Relaxed structures from a DFT study of interstitial Si inside the layer in free-standing monolayer 2H-MoTe2

They can include metastable forms and reference structures, such as a clean host or a free molecule. Learned potentials proposed many of the starting structures, and made any amorphous part.

A slab (Mo36SiTe72, charge +2), relaxed in r2SCAN+rVV10:
109
Lattice="21.2375 0 0 -10.6187 18.3922 0 0 0 20" pbc="T T F"
Te 0.179 2.147 8.135
Te 5.095 17.247 8.051
Te 10.615 2.045 8.189
Te 14.127 2 8.21
Te 3.632 2.072 8.205
Te 7.119 2.057 8.199
Te 17.648 2.052 8.227
Te 5.363 5.14 8.192
Te 8.878 5.125 8.2
Te 12.403 5.104 8.211
Te 15.936 5.102 8.194
Te -1.716 5.169 8.162
Te 1.841 5.175 8.205
Te -3.536 8.158 8.22
Te 0.02 8.197 8.19
Te 3.572 8.202 8.199
Te 7.107 8.191 8.199
Te 10.633 8.182 8.195
Te 14.158 8.171 8.198
Te -5.321 11.232 8.198
Te -1.788 11.229 8.201
Te 1.75 11.227 8.196
Te 5.308 11.235 8.188
Te 12.386 11.241 8.197
Te 8.852 11.254 8.211
Te 3.472 14.249 8.208
Te -7.091 14.316 8.22
Te -3.558 14.295 8.2
Te -0.043 14.28 8.189
Te 7.026 14.299 8.21
Te 10.617 14.315 8.194
Te 1.687 17.341 8.208
Te 8.831 17.323 8.226
Te -8.77 17.387 8.161
Te -5.279 17.376 8.19
Te -1.791 17.36 8.196
Mo 3.592 0.012 9.999
Mo 7.084 0.008 9.999
Mo 10.572 0.01 9.999
Mo 0.217 0.119 10
Si 19.2 0.867 10.002
Mo 12.38 3.041 9.999
Mo 1.864 3.12 10
Mo 5.373 3.103 9.999
Mo 8.879 3.079 9.999
Mo 15.88 3.07 10
Mo -1.558 3.193 10
Mo -3.505 6.079 10
Mo 10.639 6.146 9.999
Mo 14.186 6.129 9.999
Mo 0.037 6.17 9.999
Mo 3.604 6.167 9.999
Mo 7.114 6.151 9.999
Mo -1.753 9.187 9.999
Mo 1.779 9.196 9.999
Mo 5.337 9.215 9.999
Mo 8.872 9.206 9.999
Mo 12.393 9.199 9.999
Mo 15.918 9.19 9.999
Mo 3.524 12.216 9.999
Mo -3.559 12.25 9.999
Mo -0.021 12.251 9.999
Mo 7.054 12.266 9.999
Mo 10.632 12.286 9.999
Mo 14.148 12.255 9.999
Mo -5.309 15.346 9.999
Mo -1.79 15.313 9.999
Mo 1.706 15.291 9.999
Mo 5.219 15.327 9.999
Mo 8.829 15.282 10
Mo -8.876 15.383 9.999
Mo 6.627 18.131 10.001
Mo 3.495 18.314 10
Te 10.614 2.045 11.809
Te 14.126 2 11.789
Te 3.633 2.072 11.794
Te 7.119 2.057 11.798
Te 17.648 2.052 11.775
Te 5.363 5.14 11.806
Te 8.878 5.125 11.798
Te 12.402 5.104 11.787
Te 15.936 5.103 11.805
Te -1.716 5.169 11.838
Te 1.841 5.175 11.794
Te -3.536 8.158 11.778
Te 0.02 8.198 11.808
Te 3.572 8.202 11.798
Te 7.107 8.191 11.798
Te 10.633 8.182 11.803
Te 14.158 8.172 11.8
Te -5.321 11.233 11.8
Te -1.788 11.229 11.797
Te 1.75 11.227 11.801
Te 5.308 11.235 11.809
Te 12.386 11.241 11.8
Te 8.852 11.254 11.787
Te 3.471 14.248 11.79
Te -7.091 14.316 11.778
Te -3.558 14.295 11.797
Te -0.044 14.28 11.808
Te 7.026 14.299 11.789
Te 10.617 14.315 11.805
Te 1.686 17.34 11.79
Te 8.832 17.322 11.775
Te -8.769 17.387 11.838
Te -5.279 17.376 11.808
Te -1.791 17.36 11.801
Te 0.18 2.147 11.865
Te 5.094 17.246 11.949

A slab (Mo36SiTe72, charge +2, net moment 2 μB), relaxed in r2SCAN+rVV10:
109
Lattice="21.2375 0 0 -10.6187 18.3922 0 0 0 20" pbc="T T F"
Te -1.761 5.278 8.108
Te 5.137 17.263 8.093
Te 14.184 2.021 8.201
Te 3.641 2.088 8.159
Te 7.137 2.063 8.206
Te 10.647 2.052 8.197
Te 0.008 2.234 8.153
Te 1.805 5.146 8.211
Te 5.359 5.135 8.203
Te 8.889 5.122 8.193
Te 12.421 5.104 8.213
Te 15.96 5.09 8.206
Te -3.549 8.207 8.212
Te 0.02 8.217 8.201
Te 3.559 8.179 8.195
Te 7.105 8.175 8.199
Te 10.639 8.176 8.203
Te 14.167 8.168 8.193
Te -5.312 11.244 8.2
Te -1.78 11.25 8.193
Te 1.751 11.234 8.196
Te 5.294 11.205 8.2
Te 8.848 11.233 8.204
Te 12.394 11.238 8.208
Te 6.977 14.233 8.167
Te -7.033 14.276 8.153
Te -3.542 14.317 8.217
Te -0.026 14.296 8.195
Te 3.479 14.253 8.202
Te 10.603 14.309 8.224
Te 8.711 17.228 8.194
Te -8.733 17.279 8.169
Te -5.262 17.394 8.195
Te -1.762 17.375 8.186
Te 1.725 17.358 8.21
Te 17.783 1.957 8.298
Mo 7.12 0.01 10
Mo 10.596 0.012 10
Mo 3.641 0.08 10
Si 1.051 0.485 10
Mo 19.766 0.788 10
Mo 12.423 3.044 10
Mo 15.942 3.044 10
Mo 1.9 3.085 10
Mo 5.359 3.088 10
Mo 8.898 3.09 10
Mo -1.68 3.407 10
Mo -3.511 6.146 10
Mo 3.58 6.15 10
Mo 7.126 6.139 10
Mo 10.645 6.134 10
Mo 14.2 6.132 10
Mo -0.005 6.176 10
Mo -1.761 9.221 10
Mo 1.791 9.204 10
Mo 5.323 9.175 10
Mo 8.864 9.197 10
Mo 12.412 9.19 10
Mo 15.91 9.209 10
Mo 3.517 12.222 10
Mo 7.052 12.237 10
Mo -7.069 12.285 10
Mo -3.543 12.261 10
Mo -0.019 12.259 10
Mo 10.617 12.254 10
Mo -8.756 15.226 10
Mo 8.707 15.185 10
Mo -5.335 15.346 10
Mo -1.769 15.346 10
Mo 1.732 15.304 10
Mo 5.237 15.295 10
Mo 6.778 18.085 10
Mo 3.523 18.357 10
Te 17.783 1.957 11.703
Te 14.184 2.021 11.799
Te 3.641 2.088 11.842
Te 7.137 2.063 11.794
Te 10.647 2.052 11.804
Te 0.008 2.234 11.848
Te 1.805 5.146 11.79
Te 5.359 5.135 11.798
Te 8.889 5.122 11.807
Te 12.421 5.104 11.787
Te 15.96 5.09 11.794
Te -3.549 8.207 11.788
Te 0.02 8.218 11.799
Te 3.559 8.179 11.806
Te 7.105 8.175 11.802
Te 10.639 8.176 11.798
Te 14.167 8.168 11.807
Te -5.312 11.244 11.8
Te -1.78 11.25 11.808
Te 1.751 11.234 11.805
Te 5.294 11.205 11.801
Te 8.848 11.233 11.797
Te 12.394 11.238 11.792
Te 6.977 14.233 11.833
Te -7.033 14.276 11.847
Te -3.542 14.317 11.784
Te -0.026 14.296 11.806
Te 3.479 14.253 11.799
Te 10.602 14.309 11.777
Te 8.711 17.228 11.807
Te -8.733 17.279 11.832
Te -5.262 17.394 11.806
Te -1.762 17.375 11.814
Te 1.725 17.358 11.79
Te -1.761 5.278 11.892
Te 5.137 17.264 11.907

A slab (Mo36SiTe72, charge +2), relaxed in r2SCAN+rVV10:
109
Lattice="21.2375 0 0 -10.6187 18.3922 0 0 0 20" pbc="T T F"
Te 0.001 2.252 8.145
Te -1.764 5.307 8.103
Te 6.978 14.224 8.135
Te 5.145 17.268 8.099
Te 10.638 2.048 8.201
Te 14.183 2.023 8.201
Te 3.617 2.074 8.154
Te 7.122 2.054 8.204
Te 1.789 5.149 8.227
Te 5.347 5.122 8.208
Te 8.881 5.109 8.189
Te 12.416 5.098 8.212
Te 15.957 5.095 8.208
Te -3.548 8.215 8.211
Te 0.022 8.241 8.194
Te 3.556 8.179 8.191
Te 7.101 8.159 8.196
Te 10.634 8.163 8.209
Te 14.167 8.161 8.188
Te -5.305 11.237 8.203
Te 1.761 11.242 8.192
Te 5.308 11.204 8.215
Te 8.847 11.217 8.19
Te 12.393 11.223 8.208
Te -1.772 11.258 8.191
Te -7.015 14.249 8.152
Te -3.531 14.311 8.206
Te -0.018 14.302 8.199
Te 3.489 14.263 8.203
Te 10.604 14.299 8.241
Te -8.733 17.244 8.16
Te 8.71 17.223 8.242
Te -5.272 17.384 8.212
Te -1.764 17.372 8.183
Te 1.726 17.365 8.205
Te 17.789 1.981 8.289
Mo 7.124 0.008 10
Mo 10.593 0.004 10
Mo 3.601 0.075 9.999
Si 0.974 0.407 9.998
Mo 19.762 0.839 10
Mo 12.42 3.041 10
Mo 1.89 3.063 9.999
Mo 5.339 3.067 10
Mo 8.882 3.084 10
Mo 15.94 3.05 10
Mo -1.681 3.447 10
Mo 7.125 6.127 10
Mo 10.634 6.118 10
Mo 14.191 6.132 10
Mo -3.517 6.159 10
Mo -0.023 6.215 10
Mo 3.576 6.156 10
Mo -1.759 9.235 10
Mo 1.797 9.216 10
Mo 5.325 9.159 10
Mo 8.852 9.195 10
Mo 12.416 9.179 10
Mo 15.905 9.203 10
Mo 3.521 12.233 10
Mo 10.601 12.223 9.999
Mo -7.071 12.271 10
Mo -3.534 12.264 10
Mo -0.008 12.262 10
Mo 7.091 12.254 10
Mo 8.668 15.136 9.999
Mo -8.724 15.22 9.999
Mo -5.322 15.313 9.999
Mo -1.77 15.345 10
Mo 1.742 15.318 10
Mo 5.27 15.284 10
Mo 6.763 18.133 10
Mo 3.517 18.359 10
Te 17.789 1.981 11.711
Te 10.638 2.048 11.8
Te 14.183 2.023 11.799
Te 3.616 2.074 11.845
Te 7.122 2.054 11.796
Te 1.789 5.149 11.773
Te 5.347 5.122 11.793
Te 8.881 5.109 11.812
Te 12.416 5.098 11.789
Te 15.957 5.095 11.793
Te -3.548 8.215 11.789
Te 0.022 8.241 11.806
Te 3.556 8.179 11.81
Te 7.101 8.159 11.805
Te 10.634 8.163 11.791
Te 14.167 8.161 11.812
Te -5.306 11.238 11.797
Te 1.761 11.242 11.808
Te 5.308 11.204 11.785
Te 8.847 11.217 11.809
Te 12.393 11.224 11.791
Te -1.772 11.258 11.809
Te -7.016 14.25 11.847
Te -3.531 14.311 11.793
Te -0.018 14.302 11.801
Te 3.49 14.263 11.797
Te 10.604 14.299 11.757
Te -8.734 17.245 11.837
Te 8.711 17.222 11.757
Te -5.273 17.384 11.787
Te -1.765 17.372 11.817
Te 1.726 17.365 11.796
Te 0.001 2.252 11.854
Te -1.764 5.307 11.897
Te 6.979 14.225 11.864
Te 5.145 17.268 11.901

A slab (Mo36SiTe72, charge +2), relaxed in r2SCAN+rVV10:
109
Lattice="21.2375 0 0 -10.6187 18.3922 0 0 0 20" pbc="T T F"
Te -1.771 5.247 8.092
Te -8.729 17.3 8.092
Te 5.188 17.3 8.092
Te 3.566 2.021 8.205
Te 7.086 2.045 8.196
Te 10.611 2.045 8.196
Te 14.131 2.021 8.205
Te 0.062 2.079 8.244
Te 17.634 2.079 8.244
Te 1.764 5.142 8.206
Te 5.31 5.109 8.207
Te 8.848 5.108 8.2
Te 12.386 5.109 8.207
Te 15.933 5.142 8.206
Te -3.552 8.213 8.205
Te 0.011 8.213 8.205
Te 3.545 8.179 8.195
Te 7.078 8.174 8.2
Te 10.619 8.174 8.2
Te 14.152 8.179 8.195
Te -5.302 11.243 8.192
Te -1.77 11.249 8.194
Te 1.761 11.243 8.192
Te 5.307 11.231 8.196
Te 8.848 11.237 8.207
Te 12.39 11.231 8.196
Te -7.051 14.274 8.205
Te -3.531 14.299 8.195
Te -0.01 14.299 8.195
Te 3.511 14.274 8.205
Te 7.046 14.292 8.206
Te 10.651 14.292 8.206
Te 8.848 17.296 8.244
Te -5.27 17.36 8.205
Te -1.77 17.36 8.192
Te 1.729 17.36 8.206
Mo 7.109 0.005 9.999
Mo 10.588 0.005 10
Si 19.467 1.022 10.001
Mo 1.838 3.104 10
Mo 5.321 3.057 10
Mo 8.849 3.061 10
Mo 12.376 3.056 10
Mo 15.858 3.104 10
Mo -1.77 3.396 10
Mo 3.538 6.145 10
Mo 7.085 6.133 10
Mo 10.612 6.134 10
Mo 14.159 6.145 10
Mo -3.502 6.171 10
Mo -0.038 6.171 10
Mo -1.77 9.219 10
Mo 1.79 9.218 10
Mo 5.305 9.197 10
Mo 8.848 9.188 10
Mo 12.391 9.197 9.999
Mo 15.907 9.218 9.999
Mo 3.529 12.231 10
Mo 14.168 12.231 9.999
Mo -3.534 12.264 9.999
Mo -0.007 12.264 9.999
Mo 7.065 12.253 10
Mo 10.632 12.253 10
Mo 8.848 15.245 10
Mo -8.795 15.338 10
Mo -5.29 15.314 10
Mo -1.77 15.319 9.999
Mo 1.75 15.314 10
Mo 5.254 15.338 10
Mo -10.333 18.226 10
Mo 6.792 18.226 10
Mo -7.064 18.339 10
Mo 3.523 18.339 10
Te 3.566 2.021 11.794
Te 7.086 2.045 11.803
Te 10.61 2.045 11.804
Te 14.131 2.021 11.794
Te 0.063 2.079 11.757
Te 17.633 2.079 11.757
Te 1.764 5.142 11.794
Te 5.31 5.109 11.792
Te 8.848 5.108 11.799
Te 12.386 5.109 11.792
Te 15.933 5.142 11.794
Te -3.552 8.213 11.794
Te 0.011 8.213 11.794
Te 3.545 8.179 11.804
Te 7.078 8.174 11.799
Te 10.619 8.174 11.799
Te 14.152 8.179 11.804
Te -5.302 11.243 11.807
Te -1.77 11.249 11.804
Te 1.761 11.243 11.807
Te 5.307 11.231 11.804
Te 8.848 11.237 11.792
Te 12.39 11.231 11.803
Te -7.051 14.274 11.794
Te -3.531 14.299 11.804
Te -0.01 14.299 11.804
Te 3.51 14.274 11.794
Te 7.046 14.291 11.794
Te 10.651 14.291 11.794
Te 8.848 17.295 11.756
Te -5.27 17.36 11.794
Te -1.77 17.36 11.807
Te 1.729 17.36 11.794
Te -1.77 5.248 11.908
Te -8.729 17.3 11.908
Te 5.188 17.3 11.908

A slab (Mo36SiTe72), relaxed in r2SCAN+rVV10:
109
Lattice="21.2375 0 0 -10.6187 18.3922 0 0 0 20" pbc="T T F"
Te -1.766 5.252 8.099
Te -8.724 17.302 8.099
Te 5.192 17.303 8.099
Te 3.573 2.029 8.211
Te 7.095 2.046 8.203
Te 10.61 2.046 8.202
Te 14.132 2.029 8.21
Te 0.067 2.083 8.243
Te 17.639 2.083 8.243
Te 1.774 5.145 8.211
Te 5.314 5.112 8.215
Te 8.853 5.114 8.207
Te 12.391 5.111 8.215
Te 15.931 5.145 8.21
Te -3.545 8.214 8.212
Te 0.012 8.214 8.212
Te 3.55 8.186 8.203
Te 7.085 8.175 8.207
Te 10.62 8.175 8.207
Te 14.155 8.186 8.203
Te -5.299 11.245 8.201
Te 1.767 11.246 8.201
Te 5.307 11.231 8.202
Te 8.852 11.241 8.216
Te 12.398 11.231 8.203
Te -1.766 11.255 8.201
Te -7.048 14.281 8.213
Te -3.525 14.3 8.201
Te -0.008 14.3 8.201
Te 3.515 14.281 8.212
Te 7.054 14.29 8.21
Te 10.651 14.29 8.21
Te 8.854 17.3 8.244
Te -5.269 17.361 8.212
Te -1.766 17.365 8.201
Te 1.736 17.361 8.212
Mo 7.106 0.005 10.003
Mo 10.599 0.006 10.003
Si 19.472 1.024 9.997
Mo 1.837 3.105 10.001
Mo 5.332 3.056 10.002
Mo 8.852 3.071 10.003
Mo 12.373 3.055 10.002
Mo 15.868 3.104 9.999
Mo -1.766 3.395 9.998
Mo 7.086 6.135 10.003
Mo 10.619 6.135 10.003
Mo -3.506 6.168 10.001
Mo -0.027 6.169 10.001
Mo 3.542 6.155 10.002
Mo 14.163 6.154 10.002
Mo -5.321 9.217 10.003
Mo -1.766 9.228 10.003
Mo 1.788 9.217 10.003
Mo 5.316 9.197 10.003
Mo 8.853 9.193 10.003
Mo 12.388 9.196 10.003
Mo -7.066 12.241 10.003
Mo 3.534 12.241 10.002
Mo -3.532 12.266 10.003
Mo -0.001 12.266 10.003
Mo 7.062 12.254 10.002
Mo 10.642 12.254 10.002
Mo -8.801 15.337 10.001
Mo -5.28 15.314 10.003
Mo -1.766 15.323 10.003
Mo 1.746 15.314 10.002
Mo 5.268 15.338 10.001
Mo 8.853 15.255 10
Mo -10.331 18.232 9.998
Mo 6.8 18.231 9.998
Mo -7.059 18.35 10.001
Mo 3.528 18.35 10.001
Te 3.571 2.029 11.791
Te 7.094 2.046 11.803
Te 10.611 2.046 11.803
Te 14.134 2.028 11.791
Te 0.065 2.082 11.754
Te 17.641 2.081 11.752
Te 1.773 5.144 11.792
Te 5.313 5.111 11.79
Te 8.853 5.113 11.799
Te 12.392 5.111 11.789
Te 15.933 5.143 11.791
Te -3.545 8.212 11.792
Te 0.012 8.212 11.792
Te 3.549 8.186 11.802
Te 7.085 8.175 11.799
Te 10.62 8.175 11.799
Te 14.156 8.186 11.802
Te -5.3 11.245 11.805
Te 1.767 11.245 11.805
Te 5.308 11.232 11.803
Te 8.852 11.242 11.789
Te 12.397 11.232 11.802
Te -1.766 11.254 11.805
Te -7.049 14.282 11.792
Te -3.525 14.301 11.805
Te -0.008 14.301 11.805
Te 3.516 14.282 11.792
Te 7.054 14.292 11.791
Te 10.651 14.291 11.792
Te 8.854 17.302 11.752
Te -5.27 17.362 11.793
Te -1.766 17.365 11.805
Te 1.738 17.362 11.792
Te -1.766 5.248 11.901
Te -8.727 17.304 11.901
Te 5.195 17.304 11.901

A slab (Mo36SiTe72), relaxed in r2SCAN+rVV10:
109
Lattice="21.2375 0 0 -10.6187 18.3922 0 0 0 20" pbc="T T F"
Te 0.009 2.275 8.148
Te -1.767 5.316 8.106
Te 5.16 17.271 8.108
Te 7.118 2.05 8.207
Te 10.641 2.043 8.201
Te 14.188 2.021 8.206
Te 3.606 2.063 8.176
Te 5.339 5.12 8.204
Te 8.876 5.111 8.2
Te 12.416 5.099 8.216
Te 15.96 5.095 8.206
Te 1.786 5.165 8.221
Te -3.546 8.219 8.212
Te 0.019 8.242 8.19
Te 3.553 8.183 8.197
Te 7.094 8.169 8.207
Te 10.634 8.165 8.2
Te 14.171 8.164 8.202
Te -5.295 11.237 8.188
Te 1.758 11.241 8.199
Te 5.291 11.208 8.19
Te 8.844 11.225 8.219
Te 12.408 11.217 8.213
Te -1.773 11.257 8.198
Te 7.01 14.246 8.199
Te -7.038 14.262 8.194
Te -3.534 14.306 8.208
Te -0.017 14.298 8.195
Te 3.49 14.254 8.201
Te 10.624 14.257 8.197
Te -8.762 17.256 8.155
Te -5.279 17.377 8.2
Te -1.767 17.367 8.195
Te 1.734 17.354 8.213
Te 17.793 1.982 8.293
Te 8.769 17.236 8.25
Mo 3.613 0.036 9.999
Mo 7.107 0.002 10
Mo 10.599 0.003 10
Si 0.964 0.379 9.999
Mo 19.778 0.864 10
Mo 12.418 3.041 10
Mo 1.874 3.102 9.999
Mo 5.343 3.073 9.999
Mo 8.885 3.075 10
Mo 15.946 3.056 10
Mo -1.687 3.462 10
Mo 7.106 6.125 10
Mo 10.637 6.127 10
Mo 14.199 6.123 10
Mo -3.523 6.167 10
Mo -0.023 6.226 10
Mo 3.573 6.156 10
Mo -5.315 9.217 10
Mo -1.754 9.228 10
Mo 1.784 9.211 10
Mo 5.311 9.186 10
Mo 8.865 9.176 10
Mo 12.403 9.169 10
Mo -7.035 12.235 10
Mo 3.525 12.222 10
Mo 7.025 12.219 10
Mo 10.636 12.239 10
Mo -3.541 12.257 10
Mo -0.01 12.266 10
Mo 8.815 15.146 10
Mo 12.427 15.207 10
Mo -5.298 15.334 9.999
Mo -1.765 15.33 10
Mo 1.739 15.297 10
Mo 5.224 15.301 10
Mo 6.8 18.128 10
Mo 3.523 18.359 10
Te 17.793 1.982 11.707
Te 8.769 17.237 11.75
Te 7.118 2.05 11.792
Te 10.641 2.043 11.799
Te 14.188 2.022 11.794
Te 3.606 2.062 11.822
Te 5.339 5.119 11.795
Te 8.875 5.111 11.8
Te 12.416 5.099 11.784
Te 15.96 5.094 11.795
Te 1.786 5.164 11.779
Te -3.546 8.219 11.789
Te 0.019 8.242 11.81
Te 3.553 8.183 11.802
Te 7.094 8.168 11.793
Te 10.634 8.165 11.8
Te 14.171 8.164 11.798
Te -5.295 11.237 11.812
Te 1.758 11.241 11.802
Te 5.291 11.207 11.81
Te 8.845 11.225 11.781
Te 12.408 11.218 11.787
Te -1.773 11.257 11.802
Te 7.011 14.246 11.801
Te -7.038 14.262 11.805
Te -3.534 14.307 11.791
Te -0.018 14.298 11.805
Te 3.49 14.254 11.799
Te 10.624 14.257 11.803
Te -8.762 17.256 11.844
Te -5.279 17.377 11.799
Te -1.767 17.367 11.805
Te 1.734 17.354 11.788
Te 0.009 2.275 11.851
Te -1.767 5.315 11.894
Te 5.16 17.271 11.893

A slab (Mo36SiTe72, charge +1, net moment 1 μB), relaxed in r2SCAN+rVV10:
109
Lattice="21.2375 0 0 -10.6187 18.3922 0 0 0 20" pbc="T T F"
Te -1.757 5.229 8.102
Te -8.733 17.319 8.1
Te 5.167 17.288 8.077
Te 3.584 2.034 8.206
Te 7.1 2.047 8.198
Te 10.611 2.043 8.196
Te 14.138 2.018 8.215
Te 0.083 2.088 8.245
Te 17.649 2.063 8.221
Te 1.786 5.148 8.205
Te 5.321 5.114 8.21
Te 8.856 5.113 8.202
Te 12.392 5.105 8.21
Te 15.934 5.125 8.209
Te -3.546 8.194 8.214
Te 0.013 8.204 8.207
Te 3.554 8.187 8.198
Te 7.088 8.176 8.202
Te 10.619 8.173 8.201
Te 14.152 8.178 8.199
Te -5.308 11.239 8.198
Te -1.773 11.245 8.199
Te 1.762 11.238 8.198
Te 5.307 11.232 8.196
Te 8.849 11.242 8.21
Te 12.39 11.231 8.199
Te -7.063 14.287 8.214
Te -3.535 14.296 8.199
Te -0.018 14.293 8.196
Te 3.504 14.273 8.21
Te 7.049 14.301 8.216
Te 10.638 14.301 8.211
Te 8.844 17.318 8.217
Te -5.274 17.364 8.207
Te -1.773 17.362 8.198
Te 1.725 17.354 8.211
Mo 7.1 0.007 10
Mo 10.593 0.005 10
Si 19.395 0.976 10
Mo 12.377 3.049 10
Mo 1.852 3.11 10
Mo 5.339 3.059 10
Mo 8.858 3.07 10
Mo 15.896 3.078 10
Mo -1.763 3.364 10
Mo -3.502 6.134 10
Mo 7.091 6.136 10
Mo 10.622 6.134 10
Mo 14.166 6.141 10
Mo -0.021 6.156 10
Mo 3.55 6.156 10
Mo -1.765 9.213 10
Mo 1.788 9.208 10
Mo 5.32 9.2 10
Mo 8.854 9.195 10
Mo 12.385 9.193 10
Mo 15.912 9.205 10
Mo 3.533 12.235 10
Mo 14.16 12.24 10
Mo -3.541 12.259 10
Mo -0.007 12.259 10
Mo 7.061 12.258 10
Mo 10.633 12.262 10
Mo -5.289 15.319 10
Mo -1.773 15.319 10
Mo 1.737 15.306 10
Mo 5.253 15.348 10
Mo 8.847 15.298 10
Mo -8.824 15.357 10
Mo -10.352 18.242 10
Mo 6.751 18.198 10
Mo 3.529 18.333 10
Mo -7.065 18.357 10
Te 3.584 2.034 11.794
Te 7.1 2.047 11.802
Te 10.611 2.044 11.804
Te 14.138 2.018 11.785
Te 0.083 2.088 11.755
Te 17.649 2.063 11.779
Te 1.786 5.148 11.794
Te 5.321 5.114 11.79
Te 8.856 5.113 11.798
Te 12.392 5.105 11.79
Te 15.934 5.125 11.791
Te -3.546 8.194 11.786
Te 0.013 8.204 11.793
Te 3.555 8.187 11.802
Te 7.088 8.176 11.798
Te 10.619 8.173 11.799
Te 14.152 8.178 11.801
Te -5.308 11.238 11.802
Te -1.774 11.244 11.801
Te 1.762 11.238 11.802
Te 5.308 11.232 11.804
Te 8.849 11.242 11.789
Te 12.389 11.231 11.801
Te -7.063 14.287 11.786
Te -3.535 14.296 11.802
Te -0.018 14.293 11.805
Te 3.505 14.273 11.79
Te 7.049 14.301 11.784
Te 10.638 14.301 11.789
Te 8.844 17.319 11.783
Te -5.274 17.364 11.793
Te -1.773 17.362 11.802
Te 1.725 17.354 11.79
Te -1.757 5.229 11.898
Te -8.734 17.319 11.9
Te 5.167 17.288 11.923

A slab (Mo36SiTe72, charge +1, net moment 1 μB), relaxed in HSE06:
109
Lattice="21.0747 0 0 -10.5374 18.2512 0 0 0 20" pbc="T T F"
Te -1.745 5.194 8.109
Te -8.666 17.185 8.109
Te 5.121 17.153 8.087
Te 3.558 2.02 8.212
Te 7.046 2.032 8.204
Te 10.528 2.029 8.202
Te 14.028 2.004 8.222
Te 17.513 2.049 8.231
Te 1.772 5.112 8.212
Te 5.279 5.076 8.218
Te 8.787 5.076 8.208
Te 12.296 5.067 8.218
Te 15.81 5.088 8.215
Te -3.52 8.133 8.221
Te 0.012 8.144 8.214
Te 3.527 8.127 8.204
Te 7.033 8.115 8.208
Te 10.537 8.112 8.208
Te 14.042 8.116 8.205
Te 5.265 11.146 8.202
Te 12.294 11.145 8.204
Te -5.269 11.153 8.205
Te -1.762 11.16 8.204
Te 1.747 11.152 8.204
Te 8.78 11.158 8.217
Te -7.01 14.178 8.221
Te -3.509 14.187 8.204
Te -0.021 14.183 8.201
Te 3.474 14.162 8.217
Te 6.993 14.19 8.222
Te 10.555 14.191 8.215
Te -5.234 17.231 8.214
Te -1.762 17.229 8.204
Te 1.708 17.221 8.216
Te 8.775 17.185 8.227
Te 0.085 2.077 8.256
Mo 7.045 0.008 9.999
Mo 10.509 0.006 9.999
Si 19.241 0.966 10.001
Mo 5.299 3.034 9.999
Mo 8.789 3.048 9.999
Mo 12.28 3.025 9.999
Mo 1.842 3.091 10
Mo 15.77 3.058 10
Mo -1.747 3.344 10.001
Mo -3.479 6.089 10
Mo -0.021 6.113 10
Mo 3.521 6.113 9.999
Mo 7.037 6.091 9.999
Mo 10.539 6.088 9.999
Mo 14.058 6.096 9.999
Mo -1.754 9.145 9.999
Mo 1.773 9.139 9.999
Mo 5.278 9.13 9.999
Mo 8.785 9.126 9.999
Mo 12.289 9.124 9.999
Mo 15.788 9.135 9.999
Mo 3.503 12.14 9.999
Mo 14.049 12.147 9.999
Mo -3.515 12.166 9.999
Mo -0.009 12.166 9.998
Mo 7.004 12.165 9.999
Mo 10.552 12.17 9.999
Mo -8.759 15.237 10
Mo -5.249 15.201 9.999
Mo -1.762 15.201 9.999
Mo 1.72 15.188 9.999
Mo 5.211 15.223 10
Mo 8.778 15.173 10
Mo -10.271 18.105 10
Mo 6.693 18.057 10.001
Mo -7.009 18.218 10
Mo 3.494 18.195 10
Te 0.086 2.077 11.745
Te 3.558 2.02 11.788
Te 7.046 2.032 11.794
Te 10.528 2.029 11.796
Te 14.027 2.003 11.778
Te 17.513 2.049 11.771
Te 1.772 5.113 11.788
Te 5.28 5.076 11.78
Te 8.787 5.076 11.789
Te 12.295 5.067 11.781
Te 15.81 5.089 11.784
Te -3.52 8.134 11.778
Te 0.012 8.144 11.784
Te 3.527 8.128 11.794
Te 7.033 8.115 11.789
Te 10.537 8.112 11.79
Te 14.042 8.117 11.793
Te 5.265 11.145 11.796
Te 12.294 11.145 11.793
Te -5.269 11.153 11.793
Te -1.762 11.16 11.793
Te 1.747 11.153 11.794
Te 8.78 11.157 11.781
Te -7.009 14.178 11.778
Te -3.509 14.187 11.793
Te -0.021 14.183 11.796
Te 3.474 14.162 11.781
Te 6.993 14.189 11.777
Te 10.556 14.191 11.784
Te -5.233 17.231 11.785
Te -1.762 17.229 11.794
Te 1.707 17.221 11.782
Te 8.775 17.184 11.774
Te -1.744 5.195 11.891
Te -8.665 17.185 11.891
Te 5.12 17.152 11.913
